Relaxed crystal structures

In3Cr5O12 (I213), relaxed in r2SCAN+U:
{"group": "I2_13", "cell": {"a": 9.615}, "sites": [["Cr", "8a", 0.258, 0.258, 0.258], ["Cr", "12b", 0.4636, 0, 0.25], ["In", "12b", 0.9638, 0, 0.25], ["O", "24c", 0.401, 0.1567, 0.3833], ["O", "24c", 0.1284, 0.3382, 0.1185]]}

Ga5Cr3O12 (I213), relaxed in r2SCAN+U:
{"group": "I2_13", "cell": {"a": 9.279}, "sites": [["Ga", "8a", 0.2519, 0.2519, 0.2519], ["Cr", "12b", 0.4593, 0, 0.25], ["Ga", "12b", 0.9647, 0, 0.25], ["O", "24c", 0.3904, 0.157, 0.3868], ["O", "24c", 0.1118, 0.3401, 0.1163]]}

In3CrO6 (R3), relaxed in r2SCAN+U:
{"group": "R3", "cell": {"a": 13.99, "c": 8.701}, "sites": [["Cr", "3a", 0, 0, 0.5], ["Cr", "9b", 0.7775, 0.0121, 0.4757], ["In", "9b", 0.6685, 0.8431, 0.828], ["In", "9b", 0.9256, 0.1061, 0.8497], ["In", "9b", 0.2227, 0.9884, 0.5174], ["In", "9b", 0.0746, 0.8933, 0.1478], ["O", "9b", 0.9153, 0.064, 0.6124], ["O", "9b", 0.1696, 0.6024, 0.5604], ["O", "9b", 0.5196, 0.984, 0.2452], ["O", "9b", 0.3803, 0.3201, 0.5827], ["O", "9b", 0.0668, 0.9227, 0.3859], ["O", "9b", 0.8338, 0.3994, 0.4402], ["O", "9b", 0.495, 0.0193, 0.7397], ["O", "9b", 0.6067, 0.6659, 0.4241]]}

In3Cr5O12 (R3), relaxed in r2SCAN+U:
{"group": "R3", "cell": {"a": 8.659, "c": 10.301}, "sites": [["Cr", "3a", 0, 0, 0], ["Cr", "3a", 0, 0, 0.4797], ["Cr", "9b", 0.0423, 0.2623, 0.1988], ["In", "9b", 0.9555, 0.7322, 0.7832], ["O", "9b", 0.0127, 0.2045, 0.3825], ["O", "9b", 0.9587, 0.7898, 0.5841], ["O", "9b", 0.183, 0.1549, 0.1249], ["O", "9b", 0.8072, 0.8302, 0.8806]]}

In5Cr3O12 (I213), relaxed in HSE06:
{"group": "I2_13", "cell": {"a": 9.799}, "sites": [["In", "8a", 0.262, 0.262, 0.262], ["Cr", "12b", 0.4661, 0, 0.25], ["In", "12b", 0.9662, 0, 0.25], ["O", "24c", 0.4085, 0.1505, 0.3854], ["O", "24c", 0.1225, 0.347, 0.1144]]}
